Relaxed point defects in CuCd2GaS4 (Cm)

Each is one defect in a periodic cell, named by the atoms that it adds and removes. Nearby atoms may have rearranged, and its site needn't be the most stable one. Unless it was free, the lattice is the bulk crystal's, which may come from another functional.

One interstitial Cd atom (Cd17Cu8Ga8S32, charge +1, atomic moments summing to 0.6 μB), relaxed in r2SCAN:
65
Lattice="3.2798 7.7894 -6.4077 3.2798 -7.7894 -6.4077 -11.4571 0 -5.9632" pbc="T T T"
S -6.306 -4.043 -14.621
S -6.532 -0.12 -14.283
S -6.533 3.992 -14.284
S -2.735 -1.929 -13.718
S -2.802 1.93 -13.675
Cd -4.128 -3.923 -13.245
Cd -4.231 -0.034 -13.162
Cd -4.226 3.902 -13.177
Cu -8.098 -0.07 -12.423
Cu -8.098 3.945 -12.41
Cu 6.151 0 -12.192
Cu -1.14 -1.965 -12.149
Cu -1.229 1.928 -12.1
S -0.643 -3.955 -11.265
S -7.894 1.935 -11.288
S -0.742 3.884 -11.153
S -0.768 -0.014 -11.105
S -8.057 -1.916 -10.984
S -8.043 5.784 -10.967
S 2.977 -1.91 -10.897
S 2.938 1.928 -10.835
S -8.128 -5.859 -10.651
S -4.395 -3.913 -10.697
S -4.422 -0.035 -10.597
S -4.407 3.908 -10.613
Cd 1.576 -3.864 -10.081
Cd 1.497 -0.015 -10.003
Cd 1.498 3.87 -10.005
Cd -5.82 -1.998 -9.781
Ga 5.028 -1.966 -9.827
Cd -5.828 1.944 -9.825
Cd -5.792 5.869 -9.77
Cd -5.68 -5.858 -9.694
Ga -2.304 -3.924 -9.69
Ga -9.502 1.928 -9.728
Ga -2.368 3.926 -9.555
Ga -2.395 -0.037 -9.513
Ga 4.87 1.935 -9.543
S -2.341 -5.864 -8.356
S -2.314 5.917 -8.297
S -2.35 -2.034 -8.243
S -9.577 0.111 -8.217
S -2.411 1.954 -8.136
Cd 3.438 -5.859 -7.576
S 1.397 -3.972 -7.544
S 1.345 -0.042 -7.539
S 1.355 3.907 -7.541
S -5.952 1.944 -7.369
S -6.017 -1.989 -7.322
Cd -0.091 1.937 -7.08
Cd -0.107 5.831 -7.051
Cd -0.217 -5.858 -7.002
Cd -0.117 -1.963 -7.036
Cd -7.398 0.011 -6.847
Cu -3.974 1.95 -6.241
Cu -4.328 -1.958 -5.85
Cu 2.865 -3.932 -5.78
S -3.907 0.037 -4.901
S -0.306 -2.013 -4.477
S -0.255 1.936 -4.492
S -7.668 -0.004 -4.302
Cd -1.708 -0.051 -3.683
Ga 1.749 -1.961 -3.423
Ga -5.565 0.007 -3.32
S -1.873 0.052 -1.143

Cu in place of one S atom (Cd16Cu9Ga8S31, charge -2, atomic moments summing to 0.8 μB), loosely relaxed in r2SCAN:
64
Lattice="3.2798 7.7894 -6.4077 3.2798 -7.7894 -6.4077 -11.4571 0 -5.9632" pbc="T T T"
S -6.572 -3.986 -14.354
S -6.562 3.987 -14.372
S -3.11 -1.731 -13.639
S -3.092 1.748 -13.64
Cd -4.322 -3.841 -13.184
Cd -4.319 3.849 -13.181
Cd -5.061 0.031 -12.985
Cu -8.069 -3.961 -12.465
Cu -8.069 3.957 -12.471
Cu 6.289 0.001 -12.316
Cu -1.426 -1.901 -12.202
Cu -1.413 1.905 -12.199
Cu -7.603 0.012 -11.916
S -0.787 -3.85 -11.258
S -0.784 3.857 -11.255
S -0.761 0 -11.183
S 2.881 -2.027 -11.117
S 2.894 2.02 -11.097
S -8.097 -5.757 -10.995
S -8.04 -2.044 -11.01
S -8.057 2.056 -10.988
S -8.078 5.756 -11.014
S -4.444 -3.923 -10.555
S -4.444 3.925 -10.554
S -4.345 0.004 -10.398
Cd 1.599 -0.005 -10.263
Cd 1.532 -3.924 -10.202
Cd 1.536 3.928 -10.206
Ga 4.938 -1.718 -9.823
Ga 4.938 1.747 -9.792
Cd -5.927 -5.855 -9.668
Cd -5.838 -1.939 -9.747
Cd -5.846 1.946 -9.746
Cd -5.927 5.858 -9.664
Ga -2.346 -3.885 -9.602
Ga -2.347 3.888 -9.601
Ga -2.282 0.003 -9.49
S -2.361 -5.861 -8.318
Cu 4.226 0.001 -8.319
S -2.364 5.867 -8.32
S -2.172 -1.973 -8.196
S -2.169 1.978 -8.193
S -9.708 -0.007 -8.142
S 1.427 -3.944 -7.725
S 1.855 0.003 -7.736
S 1.431 3.948 -7.73
S -6.121 -1.983 -7.275
S -6.123 1.989 -7.273
Cd -0.079 -5.846 -7.194
Cd 0.219 -1.863 -7.172
Cd 0.222 1.872 -7.164
Cd -0.08 5.849 -7.203
Cd -7.556 0.002 -6.802
Cu -4.459 -1.937 -5.788
Cu -4.458 1.941 -5.79
S -3.961 0.003 -4.795
S -0.263 -1.917 -4.632
S -0.267 1.921 -4.627
S -7.758 0.002 -4.219
Cd -1.642 0.001 -3.656
Ga 1.757 -1.979 -3.462
Ga 1.745 1.98 -3.439
Ga -5.661 0.002 -3.267
S -1.843 0.002 -1.189

Ga in place of one S atom (Cd16Cu8Ga9S31, charge -2, atomic moments summing to 0.6 μB), loosely relaxed in r2SCAN:
64
Lattice="3.2798 7.7894 -6.4077 3.2798 -7.7894 -6.4077 -11.4571 0 -5.9632" pbc="T T T"
S -6.511 -4.02 -14.479
S -6.519 4.022 -14.471
Ga -6.663 0 -14.106
S -2.758 -1.915 -13.737
S -2.763 1.914 -13.736
Cd -4.289 -3.835 -13.309
Cd -4.292 3.836 -13.309
Cd -4.331 -0.004 -13.106
Cu 6.226 -0.003 -12.402
Cu -1.178 -1.935 -12.174
Cu -8.198 -0.004 -12.237
Cu -1.182 1.934 -12.175
S -0.721 -3.903 -11.209
S -0.724 3.904 -11.209
S -0.726 0.001 -11.129
S -8.107 -5.807 -10.99
S 2.909 -2.003 -11.023
S -8.076 -1.93 -11.011
S -8.074 1.925 -11.014
S 2.903 2.007 -11.027
S -8.104 5.8 -10.996
S -4.435 -3.905 -10.694
S -4.435 3.906 -10.693
S -4.368 0.002 -10.512
Cd 1.575 -3.901 -10.084
Cd 1.637 0.001 -10.139
Cd 1.57 3.904 -10.084
Cd -5.887 -5.854 -9.81
Cd -5.84 -1.958 -9.823
Cd -5.841 1.961 -9.823
Cd -5.887 5.856 -9.811
Ga -2.378 -3.908 -9.651
Ga 4.974 -1.864 -9.729
Ga 4.961 1.859 -9.729
Ga -2.379 3.91 -9.649
Ga -2.332 0 -9.509
S -2.381 -5.875 -8.359
S -2.381 5.878 -8.358
S -2.34 -1.997 -8.232
S -2.341 1.999 -8.232
S -9.747 0 -8.09
S 1.352 -3.906 -7.621
S 1.438 0.001 -7.64
S 1.35 3.908 -7.622
S -6.084 -1.981 -7.35
S -6.083 1.98 -7.35
Cd -0.145 -5.832 -7.138
Cd -0.044 -1.924 -7.105
Cd -0.044 1.926 -7.105
Cd -0.144 5.836 -7.135
Cd -7.519 0 -6.891
Cu 3.018 -3.886 -6.113
Cu 3.031 3.878 -6.129
Cu -4.396 -1.956 -5.888
Cu -4.394 1.957 -5.889
S -3.962 0.001 -4.86
S -0.312 -1.922 -4.552
S -0.31 1.922 -4.551
S -7.729 0.001 -4.316
Cd -1.711 0.001 -3.634
Ga 1.745 -1.927 -3.458
Ga 1.749 1.925 -3.461
Ga -5.65 0.001 -3.323
S -1.944 0.001 -1.174

Ga in place of one Cu atom (Cd16Cu7Ga9S32, charge +1, atomic moments summing to 0.7 μB), loosely relaxed in r2SCAN:
64
Lattice="3.2798 7.7894 -6.4077 3.2798 -7.7894 -6.4077 -11.4571 0 -5.9632" pbc="T T T"
S -6.469 -3.825 -14.477
S -6.445 0.005 -14.517
S -6.473 3.827 -14.472
S -2.759 -1.941 -13.762
S -2.76 1.946 -13.762
Cd -4.222 -3.888 -13.282
Cd -4.223 0.003 -13.274
Cd -4.223 3.893 -13.282
Cu -1.124 -1.939 -12.24
Cu -1.126 1.942 -12.239
S -0.695 -3.888 -11.227
S -0.705 0.002 -11.203
S -0.696 3.892 -11.227
S -8.043 -5.87 -11.025
S -8.043 5.876 -11.023
S -8.095 -1.959 -10.931
S 2.946 -1.922 -10.938
S 2.945 1.926 -10.938
S -8.093 1.963 -10.934
S -4.413 -3.874 -10.711
S -4.427 0.002 -10.704
S -4.415 3.879 -10.712
Cd 1.545 -3.87 -10.042
Cd 1.534 0.002 -10.008
Cd 1.543 3.875 -10.042
Ga 4.979 -1.91 -9.863
Ga 4.979 1.917 -9.865
Cd -5.72 -5.831 -9.789
Cd -5.804 -1.938 -9.803
Cd -5.805 1.943 -9.804
Cd -5.721 5.837 -9.789
Ga -2.348 -3.877 -9.661
Ga -2.35 3.882 -9.662
Ga -2.369 0.001 -9.645
S -2.362 -5.838 -8.323
S -2.388 -1.944 -8.295
S -2.388 1.95 -8.297
S -2.362 5.845 -8.324
S -9.819 -0.002 -7.954
S 1.342 -3.872 -7.573
S 1.342 3.881 -7.573
S 1.337 0.004 -7.543
S -6.042 -1.952 -7.344
S -6.041 1.956 -7.344
Cd -0.171 -5.758 -7.073
Cd -0.152 -1.93 -7.088
Cd -0.153 1.939 -7.089
Cd -0.172 5.767 -7.073
Cd -7.473 0.003 -6.844
Cu 2.96 -3.895 -6.036
Ga -11.417 0 -6.026
Cu 2.961 3.899 -6.038
Cu -4.375 -1.949 -5.856
Cu 2.894 0.001 -5.946
Cu -4.373 1.952 -5.857
S -3.954 0.002 -4.826
S -0.333 -1.97 -4.495
S -0.331 1.975 -4.496
S -7.676 0.003 -4.291
Cd -1.7 0.003 -3.683
Ga 1.699 -2.039 -3.409
Ga 1.702 2.041 -3.412
Ga -5.603 0.003 -3.253
S -1.975 0.004 -1.166
